Relaxed point defects in Ga2MgSnN4 (Pmn21)

Each is one defect in a periodic cell, named by the atoms that it adds and removes. Nearby atoms may have rearranged, and its site needn't be the most stable one. Unless it was free, the lattice is the bulk crystal's, which may come from another functional.

Mg in place of one N atom (Ga16Mg9N31Sn8, charge -2, atomic moments summing to 0.6 μB), loosely relaxed in r2SCAN:
64
Lattice="6.5926 5.728 -5.3276 6.5926 -5.728 -5.3276 -6.5926 5.728 -5.3276" pbc="T T T"
N 6.593 4.701 -13.862
Ga 4.963 3.759 -13.301
Ga 8.222 3.759 -13.3
Mg 3.345 6.76 -13.304
N 4.904 3.759 -11.354
N 8.283 3.76 -11.353
N 3.366 0.961 -11.286
N 9.819 0.96 -11.286
N 1.597 3.664 -11.303
N 1.65 9.498 -11.334
N 3.276 6.719 -11.233
N 6.593 1.026 -10.987
Ga 1.747 1.773 -10.713
Ga 4.94 1.958 -10.654
Ga 8.245 1.958 -10.654
Mg 6.593 4.698 -10.655
Sn 3.252 4.74 -10.601
Ga 1.62 7.675 -10.636
Mg 0 10.444 -10.613
Mg 0 3.258 -9.571
N -1.579 1.969 -8.766
N 1.58 1.965 -8.767
N 4.855 2.032 -8.702
N 8.33 2.032 -8.702
N -1.618 7.749 -8.723
N 1.617 7.749 -8.722
N 3.439 4.737 -8.559
N 6.593 4.683 -8.575
N 3.289 -1 -8.514
N 9.897 -0.998 -8.513
N 6.593 -1.016 -8.391
Sn 6.593 1.098 -8.214
Ga 4.884 -1.995 -7.988
Ga 8.302 -1.995 -7.989
Mg 3.248 1.03 -7.977
Sn -0.001 6.373 -7.982
Mg -3.219 6.712 -8.042
Mg 3.218 6.711 -8.041
Sn 0 0.924 -7.927
Ga 4.967 3.806 -7.945
Ga 8.219 3.805 -7.945
Ga -1.666 4.101 -7.892
Ga 1.666 4.102 -7.895
Mg 6.593 -0.804 -6.189
N 6.593 1.167 -6.089
N 4.998 -2.064 -5.974
N 4.943 3.771 -6.007
N 6.593 -4.741 -5.921
N 0 0.994 -5.857
N 3.317 0.991 -5.905
N -1.665 3.723 -5.933
N 1.665 3.723 -5.936
Ga 4.846 -3.956 -5.385
Sn 3.342 -0.988 -5.273
Ga -1.672 1.9 -5.301
Ga 1.672 1.901 -5.302
Ga 4.972 1.947 -5.309
Sn -3.3 4.737 -5.267
Mg 0 4.721 -5.259
Sn 3.299 4.736 -5.267
N 1.656 1.942 -3.351
N -1.656 1.941 -3.35
N 3.156 -0.991 -3.23
Sn 0 0.93 -2.672

Ga in place of one N atom (Ga17Mg8N31Sn8, charge +2), loosely relaxed in r2SCAN:
64
Lattice="6.5926 5.728 -5.3276 6.5926 -5.728 -5.3276 -6.5926 5.728 -5.3276" pbc="T T T"
N 6.595 4.673 -14.156
Ga 5.005 3.863 -13.384
Ga 8.187 3.861 -13.396
N 1.693 3.8 -11.366
N 8.095 3.908 -11.36
N 3.263 1.021 -11.287
N 9.915 1.006 -11.295
N 5.104 3.917 -11.346
N 3.272 6.763 -11.277
N 1.717 9.475 -11.333
N 6.591 1.1 -11.249
Ga 6.643 5.614 -11.129
Ga 4.845 1.894 -10.768
Ga 8.34 1.889 -10.774
Ga 1.612 1.982 -10.702
Sn 3.329 4.791 -10.657
Ga 1.631 7.696 -10.619
Mg 6.593 3.395 -9.866
N -1.667 2.032 -8.794
N 1.639 2.016 -8.775
N 5.023 2.099 -8.803
N 8.154 2.102 -8.808
N -1.646 7.743 -8.669
N 1.654 7.74 -8.676
N 3.296 -0.967 -8.566
N 6.597 -0.971 -8.589
N 9.896 -0.965 -8.56
N 3.267 4.735 -8.584
N 0 4.754 -8.588
N 6.588 4.689 -8.326
Sn -0.026 0.94 -8.155
Mg 3.299 1.069 -8.052
Mg 9.877 1.07 -8.061
Ga 4.94 -1.875 -7.984
Ga 8.254 -1.87 -7.969
Sn 6.589 0.988 -7.989
Ga -1.626 3.805 -8.037
Ga 1.618 3.793 -8.021
Sn 0.004 6.723 -8.017
Mg 3.296 6.73 -8.033
Ga 4.835 3.847 -7.892
Ga 8.346 3.849 -7.898
N 4.903 -1.933 -6.055
N -1.634 3.753 -6.065
N 6.589 -4.635 -6.004
N 1.626 3.726 -6.05
N 4.874 3.745 -6
N 3.326 1.036 -5.944
N 6.593 1.062 -5.918
Mg 6.59 4.77 -5.543
Ga 4.967 -3.749 -5.39
Mg 6.593 -0.971 -5.352
Mg 0.002 4.758 -5.356
Sn 3.271 -0.936 -5.337
Ga -1.829 2.037 -5.257
Ga 4.959 1.967 -5.287
Sn -3.278 4.785 -5.304
Sn 3.267 4.767 -5.3
Ga 1.793 1.992 -5.231
N -1.66 2.038 -3.365
N 3.318 -0.984 -3.262
N 1.676 2.052 -3.33
Sn 0.009 0.999 -2.759
Mg 3.304 1.009 -2.699

Ga in place of one N atom (Ga17Mg8N31Sn8, charge +4), loosely relaxed in r2SCAN:
64
Lattice="6.5926 5.728 -5.3276 6.5926 -5.728 -5.3276 -6.5926 5.728 -5.3276" pbc="T T T"
N 6.591 4.768 -13.935
Ga 4.958 3.856 -13.341
Ga 8.226 3.857 -13.341
N 1.676 3.771 -11.384
N 1.641 9.515 -11.396
N 3.213 1.015 -11.3
N 9.972 1.016 -11.302
N 5.056 3.86 -11.321
N 8.125 3.862 -11.322
N 3.235 6.771 -11.287
N 6.593 1.135 -11.241
Ga 6.589 5.218 -10.94
Ga 4.787 1.863 -10.784
Ga 8.398 1.861 -10.786
Ga 1.605 1.98 -10.664
Sn 3.286 4.798 -10.673
Ga 1.602 7.721 -10.645
Mg 6.593 3.079 -9.837
N 5.033 2.084 -8.797
N 8.152 2.083 -8.798
N 6.591 4.821 -8.775
N -1.645 2.029 -8.701
N 1.643 2.029 -8.699
N -1.645 7.777 -8.694
N 1.644 7.777 -8.694
N 3.294 -0.973 -8.575
N 6.592 -0.993 -8.594
N 9.89 -0.973 -8.576
N 0 4.772 -8.579
N 3.262 4.757 -8.607
Mg 3.332 1.06 -8.053
Mg 9.852 1.06 -8.053
Mg 3.295 6.752 -8.058
Ga 4.94 -1.888 -7.999
Ga 8.245 -1.888 -7.999
Sn 6.592 0.941 -7.955
Sn -0.001 1.009 -8.041
Ga -1.63 3.849 -8.015
Ga 1.629 3.849 -8.015
Ga 4.844 3.877 -7.974
Ga 8.34 3.876 -7.974
Sn 0 6.75 -8.02
N 4.914 -1.956 -6.057
N -1.659 3.794 -6.057
N 1.659 3.793 -6.057
N 4.951 3.787 -6.068
N 6.592 -4.669 -5.959
N 3.357 1.043 -5.96
N 6.593 1.046 -5.903
Mg 0 4.782 -5.354
Mg 6.592 4.791 -5.367
Ga 4.986 -3.747 -5.338
Mg 6.592 -0.975 -5.346
Sn 3.304 -0.93 -5.345
Ga 4.99 1.993 -5.318
Ga -1.908 2.084 -5.289
Ga 1.911 2.085 -5.287
Sn -3.327 4.786 -5.32
Sn 3.327 4.788 -5.321
N -1.643 2.022 -3.415
N 1.643 2.021 -3.414
N 3.329 -0.971 -3.279
Sn -0.001 1.043 -2.69
Mg 3.297 1.023 -2.728

Ga in place of one N atom (Ga17Mg8N31Sn8, charge +6), loosely relaxed in r2SCAN:
64
Lattice="6.5926 5.728 -5.3276 6.5926 -5.728 -5.3276 -6.5926 5.728 -5.3276" pbc="T T T"
N 6.599 4.644 -13.903
Ga 4.898 3.726 -13.277
Ga 8.272 3.745 -13.299
Ga 1.844 1.819 -11.475
N 8.277 3.73 -11.371
N 3.433 0.931 -11.338
N 9.773 0.908 -11.286
N 6.591 0.99 -11.27
N 4.904 3.747 -11.349
N 1.689 9.532 -11.345
N 1.542 3.703 -11.217
N 3.307 6.725 -11.24
Ga 4.963 1.937 -10.678
Ga 8.206 1.933 -10.684
Ga 1.677 7.735 -10.668
Mg 0.025 10.481 -10.665
Mg 6.606 4.617 -10.577
Sn 3.287 4.754 -10.624
Ga 0.011 3.004 -9.985
N -1.368 2.035 -8.783
N 8.291 2.036 -8.753
N 4.903 2.019 -8.737
N 0.026 4.585 -8.68
N -1.612 7.709 -8.735
N 1.652 7.694 -8.73
N 3.269 4.669 -8.554
N 3.31 -1.041 -8.528
N 9.877 -1.014 -8.501
N 6.586 4.683 -8.511
N 6.57 -0.936 -8.44
Sn 6.618 1.124 -8.084
Ga 4.957 -1.948 -7.962
Ga 8.198 -1.857 -8.02
Mg 9.857 1.014 -7.992
Sn 0.013 6.732 -8.022
Mg 3.268 6.714 -8.046
Mg 3.517 0.863 -7.869
Ga -1.68 3.816 -7.869
Ga 4.926 3.79 -7.942
Ga 8.27 3.808 -7.949
Ga 1.672 4.137 -7.752
Sn -0.201 0.701 -7.735
N 6.608 1.275 -6.026
N -1.625 3.718 -5.976
N 4.925 3.811 -6.011
N 6.621 -4.599 -5.854
N 5.034 -2.06 -5.931
N 1.62 3.7 -5.929
Mg 6.565 -0.627 -5.795
N 0.007 0.975 -5.751
N 3.313 0.993 -5.834
Ga 4.732 -3.968 -5.476
Sn 3.302 -1.023 -5.29
Ga -1.688 1.938 -5.264
Ga 4.97 2.018 -5.334
Sn -3.269 4.738 -5.282
Ga 1.683 1.888 -5.229
Mg -0.033 4.749 -5.239
Sn 3.293 4.709 -5.242
N -1.669 1.992 -3.325
N 3.335 -1.087 -3.242
N 1.655 1.972 -3.164
Mg 3.411 0.892 -2.815
Sn -0.077 0.916 -2.715

Ga in place of one N atom (Ga17Mg8N31Sn8, charge -2), loosely relaxed in r2SCAN:
64
Lattice="6.5926 5.728 -5.3276 6.5926 -5.728 -5.3276 -6.5926 5.728 -5.3276" pbc="T T T"
N 6.593 4.779 -13.856
Ga 4.931 3.877 -13.286
Ga 8.254 3.877 -13.285
N 1.717 3.656 -11.487
N 3.31 1.013 -11.27
N 9.874 1.013 -11.271
N 4.906 3.811 -11.338
N 8.279 3.812 -11.337
N 1.624 9.495 -11.347
N 3.248 6.713 -11.201
N 6.592 1.111 -11.111
Ga 4.911 1.995 -10.657
Ga 8.274 1.995 -10.658
Mg 6.592 4.757 -10.677
Ga 1.661 1.924 -10.639
Sn 3.208 4.736 -10.591
Ga 1.606 7.675 -10.629
Mg 0 10.468 -10.604
Ga 0 4.661 -8.927
N -1.743 1.858 -8.694
N 1.742 1.859 -8.692
N 4.908 2.014 -8.712
N 8.276 2.014 -8.712
N -1.659 7.851 -8.689
N 1.659 7.851 -8.688
N 3.314 -0.993 -8.587
N 9.87 -0.993 -8.588
N 6.592 4.714 -8.589
N 6.593 -1.033 -8.523
N 3.414 4.693 -8.531
Sn 6.592 1.029 -8.153
Ga 4.884 -2.003 -8.085
Ga 8.301 -2.002 -8.085
Sn -0.001 1.044 -7.996
Ga 4.996 3.797 -7.961
Ga 8.188 3.797 -7.961
Mg -3.236 6.711 -8.022
Mg 3.235 6.71 -8.023
Mg 3.356 0.95 -7.948
Mg 9.828 0.95 -7.95
Ga -1.795 3.717 -7.923
Ga 1.795 3.717 -7.926
Sn 0 6.802 -7.94
N 4.876 -2.072 -6.159
N 6.592 1.118 -6.08
Mg 6.593 -0.97 -6.006
N 4.968 3.767 -6.019
N 6.593 -4.717 -5.882
N 0 1.04 -5.917
N 3.344 0.986 -5.871
N -1.719 3.694 -5.946
N 1.717 3.694 -5.949
Mg -0.001 4.733 -5.462
Ga 4.931 -3.805 -5.312
Sn 3.386 -0.993 -5.262
Ga -1.675 1.881 -5.303
Ga 1.674 1.882 -5.303
Ga 4.987 1.947 -5.302
Sn -3.328 4.777 -5.324
Sn 3.326 4.778 -5.325
N -1.647 1.906 -3.372
N 1.646 1.906 -3.373
N 3.178 -1.035 -3.202
Sn 0 0.945 -2.631

Ga in place of one N atom (Ga17Mg8N31Sn8, charge +3, atomic moments summing to 0.7 μB), loosely relaxed in r2SCAN:
64
Lattice="6.5926 5.728 -5.3276 6.5926 -5.728 -5.3276 -6.5926 5.728 -5.3276" pbc="T T T"
N 6.594 4.795 -13.956
Ga 4.986 3.878 -13.337
Ga 8.201 3.875 -13.341
N 1.683 3.783 -11.391
N 1.649 9.507 -11.37
N 3.223 1.008 -11.311
N 9.959 0.998 -11.318
N 5.078 3.872 -11.31
N 8.122 3.856 -11.316
N 3.244 6.766 -11.289
N 6.591 1.131 -11.237
Ga 4.787 1.872 -10.784
Ga 8.399 1.864 -10.785
Ga 6.621 5.321 -10.842
Ga 1.606 1.98 -10.69
Sn 3.302 4.793 -10.67
Ga 1.613 7.713 -10.637
Mg 6.594 3.108 -9.838
N 1.653 2.042 -8.757
N -1.674 2.053 -8.773
N 5.027 2.077 -8.797
N 8.155 2.076 -8.798
N -1.641 7.782 -8.683
N 1.642 7.78 -8.687
N 3.291 -0.971 -8.575
N 6.594 -0.989 -8.605
N 9.896 -0.971 -8.573
N -0.001 4.774 -8.58
N 3.274 4.755 -8.601
N 6.591 4.752 -8.636
Mg 3.311 1.065 -8.061
Mg 9.868 1.065 -8.063
Mg 3.296 6.751 -8.065
Ga 4.938 -1.886 -8.01
Ga 8.249 -1.884 -8.001
Sn 6.59 0.946 -7.961
Sn -0.02 1.068 -8.022
Ga -1.639 3.84 -8.033
Ga 1.633 3.834 -8.026
Sn 0.001 6.749 -8.015
Ga 4.852 3.864 -7.945
Ga 8.332 3.864 -7.947
N 4.912 -1.947 -6.073
N -1.658 3.781 -6.068
N 1.652 3.764 -6.061
N 6.591 -4.663 -5.988
N 3.349 1.038 -5.959
N 4.942 3.777 -6.04
N 6.592 1.046 -5.903
Ga 4.979 -3.749 -5.373
Mg 0 4.773 -5.368
Mg 6.591 4.802 -5.372
Mg 6.592 -0.98 -5.347
Sn 3.294 -0.936 -5.345
Ga -1.853 2.047 -5.308
Ga 1.847 2.03 -5.291
Ga 4.979 1.984 -5.307
Sn -3.316 4.78 -5.318
Sn 3.31 4.771 -5.316
N -1.644 2.025 -3.418
N 1.649 2.03 -3.4
N 3.314 -0.968 -3.276
Sn 0.003 1.025 -2.718
Mg 3.3 1.026 -2.731

Ga in place of one N atom (Ga17Mg8N31Sn8, charge +1, atomic moments summing to 0.7 μB), loosely relaxed in r2SCAN:
64
Lattice="6.5926 5.728 -5.3276 6.5926 -5.728 -5.3276 -6.5926 5.728 -5.3276" pbc="T T T"
N 6.591 4.663 -14.115
Ga 4.993 3.828 -13.355
Ga 8.191 3.829 -13.357
N 1.667 3.809 -11.366
N 4.969 3.754 -11.382
N 8.209 3.764 -11.382
N 3.272 0.992 -11.283
N 9.91 0.994 -11.287
N 3.191 6.745 -11.268
N 1.693 9.465 -11.34
N 6.593 1.041 -11.234
Ga 4.86 1.868 -10.722
Ga 8.322 1.871 -10.723
Ga 1.634 1.986 -10.734
Sn 3.326 4.774 -10.662
Ga 1.593 7.677 -10.626
Mg 6.589 3.748 -10.139
N -1.67 2.02 -8.811
N 1.66 2.016 -8.808
N 4.99 2.066 -8.774
N 8.191 2.066 -8.775
N -1.634 7.719 -8.687
N 1.636 7.72 -8.687
N 3.276 -0.976 -8.565
N 6.593 -0.974 -8.593
N 9.91 -0.973 -8.566
N -0.001 4.729 -8.568
N 3.283 4.727 -8.584
N 6.591 4.702 -8.36
Sn -0.008 0.945 -8.213
Ga 4.931 -1.86 -7.969
Ga 8.257 -1.858 -7.965
Mg 3.291 1.049 -8.039
Sn 6.59 1.004 -8.019
Mg 9.888 1.048 -8.041
Ga -1.638 3.782 -8.02
Ga 1.634 3.779 -8.019
Mg -3.27 6.721 -8.008
Sn 0.001 6.705 -7.988
Mg 3.274 6.722 -8.012
Ga 4.865 3.821 -7.916
Ga 8.318 3.82 -7.918
N 6.591 -4.645 -5.999
N 4.922 -1.92 -6.043
N -1.664 3.723 -6.045
N 1.662 3.721 -6.043
N 4.898 3.74 -6.011
N 3.406 1.02 -5.94
N 6.594 1.044 -5.941
Ga 0.017 0.559 -5.763
Mg 6.592 4.764 -5.52
Ga 4.955 -3.742 -5.408
Mg 0 4.707 -5.352
Sn 3.265 -0.951 -5.337
Mg 6.591 -0.966 -5.341
Ga 5.001 1.951 -5.299
Sn -3.298 4.772 -5.304
Sn 3.295 4.773 -5.305
Ga -1.911 1.999 -5.227
Ga 1.911 1.997 -5.217
N 3.306 -1 -3.259
N -1.696 2.055 -3.316
N 1.706 2.06 -3.303
Sn 0.005 1.021 -2.767

Ga in place of one N atom (Ga17Mg8N31Sn8, charge +5, atomic moments summing to 0.6 μB), loosely relaxed in r2SCAN:
64
Lattice="6.5926 5.728 -5.3276 6.5926 -5.728 -5.3276 -6.5926 5.728 -5.3276" pbc="T T T"
N 6.603 4.695 -13.872
Ga 4.935 3.782 -13.271
Ga 8.251 3.754 -13.304
Mg 3.332 6.734 -13.315
Ga 1.825 1.807 -11.455
N 8.275 3.726 -11.369
N 3.426 0.927 -11.331
N 9.778 0.915 -11.289
N 6.59 0.99 -11.259
N 4.892 3.738 -11.341
N 1.676 9.526 -11.35
N 1.539 3.698 -11.216
N 3.293 6.718 -11.231
Ga 4.959 1.936 -10.672
Ga 8.209 1.932 -10.674
Ga 1.671 7.725 -10.667
Sn 3.281 4.75 -10.617
Mg 6.593 4.657 -10.639
Mg 0.018 10.477 -10.635
Ga 0.033 2.99 -9.922
N -1.416 2.029 -8.785
N 4.896 2.004 -8.727
N 8.306 2.017 -8.737
N 0.016 4.596 -8.657
N -1.596 7.734 -8.72
N 1.646 7.696 -8.726
N 3.304 -1.036 -8.526
N 9.878 -1.019 -8.503
N 3.258 4.652 -8.544
N 6.58 4.675 -8.548
N 6.569 -0.946 -8.442
Sn 6.615 1.112 -8.079
Ga 4.945 -1.953 -7.967
Ga 8.205 -1.861 -8.014
Ga 8.26 3.805 -7.96
Sn 0.016 6.72 -8.016
Mg 3.258 6.702 -8.046
Mg 3.427 0.904 -7.889
Ga -1.701 3.805 -7.882
Ga 4.928 3.784 -7.949
Sn 0.082 0.864 -7.837
Ga 1.667 4.019 -7.761
N 6.602 1.253 -6.018
N -1.637 3.714 -5.984
N 4.927 3.807 -6.013
N 6.606 -4.62 -5.872
N 5.028 -2.058 -5.939
N 1.622 3.702 -5.904
Mg 6.556 -0.656 -5.799
N 0.013 0.989 -5.779
N 3.31 0.999 -5.824
Ga 4.734 -3.955 -5.455
Sn 3.3 -1.018 -5.299
Ga -1.674 1.917 -5.293
Ga 4.968 2.013 -5.326
Sn -3.278 4.73 -5.281
Ga 1.667 1.886 -5.207
Mg -0.037 4.743 -5.245
Sn 3.294 4.717 -5.245
N -1.679 1.986 -3.341
N 3.321 -1.071 -3.246
N 1.65 1.966 -3.148
Mg 3.417 0.912 -2.81
Sn -0.088 0.907 -2.723

Ga in place of one N atom (Ga17Mg8N31Sn8, charge -1, atomic moments summing to 0.6 μB), loosely relaxed in r2SCAN:
64
Lattice="6.5926 5.728 -5.3276 6.5926 -5.728 -5.3276 -6.5926 5.728 -5.3276" pbc="T T T"
N 6.593 4.777 -13.872
Ga 4.936 3.877 -13.301
Ga 8.249 3.877 -13.301
N 1.719 3.676 -11.443
N 4.924 3.794 -11.353
N 8.262 3.794 -11.353
N 1.628 9.492 -11.352
N 3.315 1.013 -11.27
N 9.87 1.013 -11.27
N 3.257 6.721 -11.205
N 6.592 1.088 -11.127
Ga 4.92 1.984 -10.655
Ga 8.265 1.984 -10.655
Mg 6.593 4.758 -10.681
Ga 1.668 1.916 -10.639
Sn 3.257 4.743 -10.608
Ga 1.618 7.681 -10.628
Mg 0 10.477 -10.619
Ga -0.001 4.641 -8.838
N -1.743 1.847 -8.695
N 1.743 1.847 -8.695
N 4.921 2.011 -8.705
N 8.263 2.012 -8.706
N -1.667 7.847 -8.692
N 1.667 7.846 -8.692
N 3.318 -0.998 -8.592
N 9.867 -0.998 -8.592
N 6.592 4.725 -8.593
N 6.592 -1.031 -8.487
N 3.43 4.701 -8.548
Ga 4.876 -1.999 -8.058
Ga 8.308 -1.999 -8.058
Sn 6.592 1.028 -8.113
Mg 3.362 0.944 -7.955
Mg 9.823 0.944 -7.955
Sn 0 1.032 -7.996
Ga -1.862 3.687 -7.956
Ga 1.86 3.688 -7.955
Ga 5.006 3.802 -7.966
Ga 8.178 3.801 -7.966
Mg -3.245 6.715 -8.024
Mg 3.245 6.715 -8.024
Sn 0 6.849 -7.937
N 4.873 -2.053 -6.116
Mg 6.592 -0.99 -6.022
N 6.593 1.084 -6.024
N -1.705 3.708 -5.984
N 1.704 3.708 -5.984
N 4.964 3.765 -6.024
N 6.593 -4.703 -5.893
N 0 1.042 -5.917
N 3.336 0.993 -5.876
Mg 0 4.729 -5.398
Ga 4.925 -3.813 -5.312
Sn 3.336 -0.985 -5.279
Ga -1.666 1.897 -5.311
Ga 1.666 1.897 -5.311
Ga 4.975 1.954 -5.3
Sn -3.322 4.777 -5.331
Sn 3.321 4.776 -5.331
N -1.646 1.924 -3.375
N 1.645 1.925 -3.375
N 3.161 -1.027 -3.219
Sn 0 0.954 -2.642

Ga in place of one Mg atom (Ga17Mg7N32Sn8, charge +1), relaxed in r2SCAN:
64
Lattice="6.5926 5.728 -5.3276 6.5926 -5.728 -5.3276 -6.5926 5.728 -5.3276" pbc="T T T"
N 6.595 4.715 -13.903
Ga 4.943 3.791 -13.325
Ga 8.247 3.791 -13.324
N 4.919 3.737 -11.371
N 8.271 3.737 -11.37
N 1.649 9.453 -11.367
N 6.595 1.02 -11.254
N 1.586 3.798 -11.335
N 3.282 1.019 -11.243
N 9.909 1.02 -11.243
N 3.305 6.74 -11.25
Ga 4.94 1.93 -10.657
Ga 8.25 1.929 -10.657
Mg 6.595 4.726 -10.686
Sn 3.308 4.772 -10.652
Ga 1.634 1.93 -10.648
Ga 1.668 7.652 -10.649
N -1.634 1.982 -8.705
N 1.639 1.982 -8.705
N 4.956 1.977 -8.702
N 8.234 1.977 -8.702
N 0.002 4.719 -8.668
N -1.64 7.705 -8.706
N 1.646 7.705 -8.706
N 3.306 -1.03 -8.579
N 6.595 -1.009 -8.591
N 9.884 -1.03 -8.58
N 3.302 4.703 -8.578
N 6.595 4.716 -8.588
Ga 4.958 -1.926 -8.005
Ga 8.232 -1.926 -8.004
Sn 0.003 0.968 -7.987
Mg 3.296 0.991 -8.018
Sn 6.595 0.964 -8.016
Mg 9.894 0.991 -8.018
Ga -1.663 3.781 -7.999
Ga 1.667 3.782 -8
Ga 4.954 3.788 -7.994
Ga 8.236 3.788 -7.994
Sn 0.003 6.712 -8
Mg 3.304 6.723 -8.01
N -1.65 3.758 -6.054
N 1.655 3.758 -6.054
N 5.012 -1.93 -6.008
N 4.949 3.725 -6.04
N 6.595 -4.703 -5.924
N 6.595 0.934 -5.898
N 0.003 1.027 -5.908
N 3.293 1.012 -5.922
Ga 4.964 -3.799 -5.321
Sn 3.29 -0.956 -5.324
Ga 6.595 -0.985 -5.335
Ga -1.641 1.946 -5.328
Ga 1.646 1.947 -5.328
Ga 4.931 1.924 -5.322
Mg 0.003 4.736 -5.349
Mg 6.595 4.731 -5.346
Sn -3.302 4.755 -5.338
Sn 3.308 4.756 -5.338
N -1.639 1.994 -3.37
N 1.643 1.994 -3.37
N 3.296 -1.025 -3.25
Sn 0.002 0.968 -2.68
Mg 3.294 0.995 -2.683

Sn in place of one N atom (Ga16Mg8N31Sn9, charge +1), loosely relaxed in r2SCAN:
64
Lattice="6.5926 5.728 -5.3276 6.5926 -5.728 -5.3276 -6.5926 5.728 -5.3276" pbc="T T T"
N 6.594 4.698 -14.126
Ga 4.997 3.869 -13.365
Ga 8.19 3.867 -13.363
N 1.683 3.835 -11.373
N 5.035 3.828 -11.362
N 8.163 3.809 -11.363
N 3.262 1.013 -11.295
N 9.927 1.005 -11.295
N 3.119 6.793 -11.29
N 1.681 9.51 -11.348
N 6.593 1.078 -11.233
Ga 4.837 1.888 -10.763
Ga 8.354 1.882 -10.765
Ga 1.642 2.021 -10.731
Sn 3.328 4.835 -10.681
Ga 1.577 7.72 -10.626
Mg 6.6 3.449 -9.955
N -1.677 2.063 -8.808
N 1.676 2.061 -8.806
N 5.03 2.127 -8.807
N 8.154 2.128 -8.807
N -1.634 7.762 -8.679
N 1.633 7.761 -8.68
N 3.276 -0.934 -8.564
N 6.593 -0.942 -8.592
N 9.91 -0.936 -8.564
N 0 4.766 -8.574
N 3.279 4.769 -8.599
N 6.592 4.76 -8.402
Sn -0.001 0.994 -8.251
Ga 4.926 -1.833 -7.973
Ga 8.259 -1.834 -7.974
Sn 6.593 1.019 -7.993
Mg 3.317 1.098 -8.047
Mg 9.868 1.098 -8.048
Ga -1.642 3.828 -8.021
Ga 1.641 3.827 -8.021
Sn 0 6.737 -7.996
Mg 3.281 6.761 -8.03
Ga 4.857 3.884 -7.92
Ga 8.329 3.885 -7.918
N -1.667 3.742 -6.052
N 1.664 3.737 -6.051
N 6.593 -4.605 -5.984
N 4.912 -1.893 -6.045
N 3.466 1.062 -5.96
N 4.911 3.779 -6.021
N 6.59 1.073 -5.928
Sn -0.009 0.289 -5.732
Mg 6.591 4.807 -5.517
Ga 4.951 -3.708 -5.405
Sn 3.262 -0.898 -5.353
Mg -0.001 4.722 -5.355
Mg 6.593 -0.94 -5.346
Ga -1.907 1.971 -5.27
Ga 1.898 1.965 -5.269
Ga 5.011 1.99 -5.298
Sn -3.293 4.781 -5.303
Sn 3.292 4.776 -5.304
N 3.312 -0.957 -3.271
N -1.702 2.099 -3.326
N 1.698 2.098 -3.326
Mg 3.311 1.034 -2.703
Sn -0.002 1.087 -2.74

Sn in place of one N atom (Ga16Mg8N31Sn9, charge +3), loosely relaxed in r2SCAN:
64
Lattice="6.5926 5.728 -5.3276 6.5926 -5.728 -5.3276 -6.5926 5.728 -5.3276" pbc="T T T"
N 6.593 4.664 -14.146
Ga 4.989 3.85 -13.404
Ga 8.199 3.849 -13.408
N 1.682 3.801 -11.381
N 5.079 3.897 -11.35
N 8.113 3.894 -11.357
N 3.252 1.023 -11.303
N 9.929 1.02 -11.304
N 3.262 6.761 -11.275
N 1.71 9.474 -11.34
N 6.592 1.112 -11.243
Sn 6.605 5.598 -11.092
Ga 4.832 1.868 -10.768
Ga 8.352 1.871 -10.767
Ga 1.624 1.993 -10.716
Sn 3.302 4.788 -10.654
Ga 1.614 7.697 -10.621
Mg 6.59 3.272 -9.817
N -1.671 2.039 -8.794
N 1.661 2.033 -8.788
N 5.026 2.088 -8.803
N 8.156 2.088 -8.802
N -1.65 7.736 -8.677
N 1.652 7.734 -8.68
N 3.293 -0.966 -8.568
N 6.594 -0.978 -8.597
N 9.894 -0.964 -8.565
N 3.269 4.736 -8.586
N -0.001 4.753 -8.577
N 6.59 4.69 -8.368
Sn -0.009 0.957 -8.246
Mg 3.304 1.068 -8.055
Mg 9.878 1.069 -8.054
Ga 4.94 -1.867 -7.986
Ga 8.248 -1.865 -7.981
Sn 6.591 0.97 -7.978
Ga -1.626 3.809 -8.025
Ga 1.622 3.805 -8.021
Sn 0 6.724 -8.013
Mg 3.291 6.728 -8.035
Ga 4.833 3.843 -7.901
Ga 8.348 3.844 -7.904
N 4.912 -1.929 -6.058
N -1.647 3.768 -6.055
N 1.644 3.762 -6.051
N 6.591 -4.643 -5.978
N 4.881 3.746 -6.01
N 3.332 1.034 -5.948
N 6.592 1.052 -5.913
Mg 6.592 4.755 -5.531
Ga 4.964 -3.737 -5.392
Mg 0 4.765 -5.356
Mg 6.593 -0.974 -5.341
Sn 3.294 -0.938 -5.329
Ga 4.976 1.969 -5.292
Sn -3.298 4.799 -5.307
Sn 3.294 4.794 -5.304
Ga -1.907 2.088 -5.225
Ga 1.9 2.079 -5.218
N -1.662 2.04 -3.35
N 3.319 -0.989 -3.262
N 1.666 2.045 -3.341
Sn 0.003 1.004 -2.722
Mg 3.303 1.001 -2.707
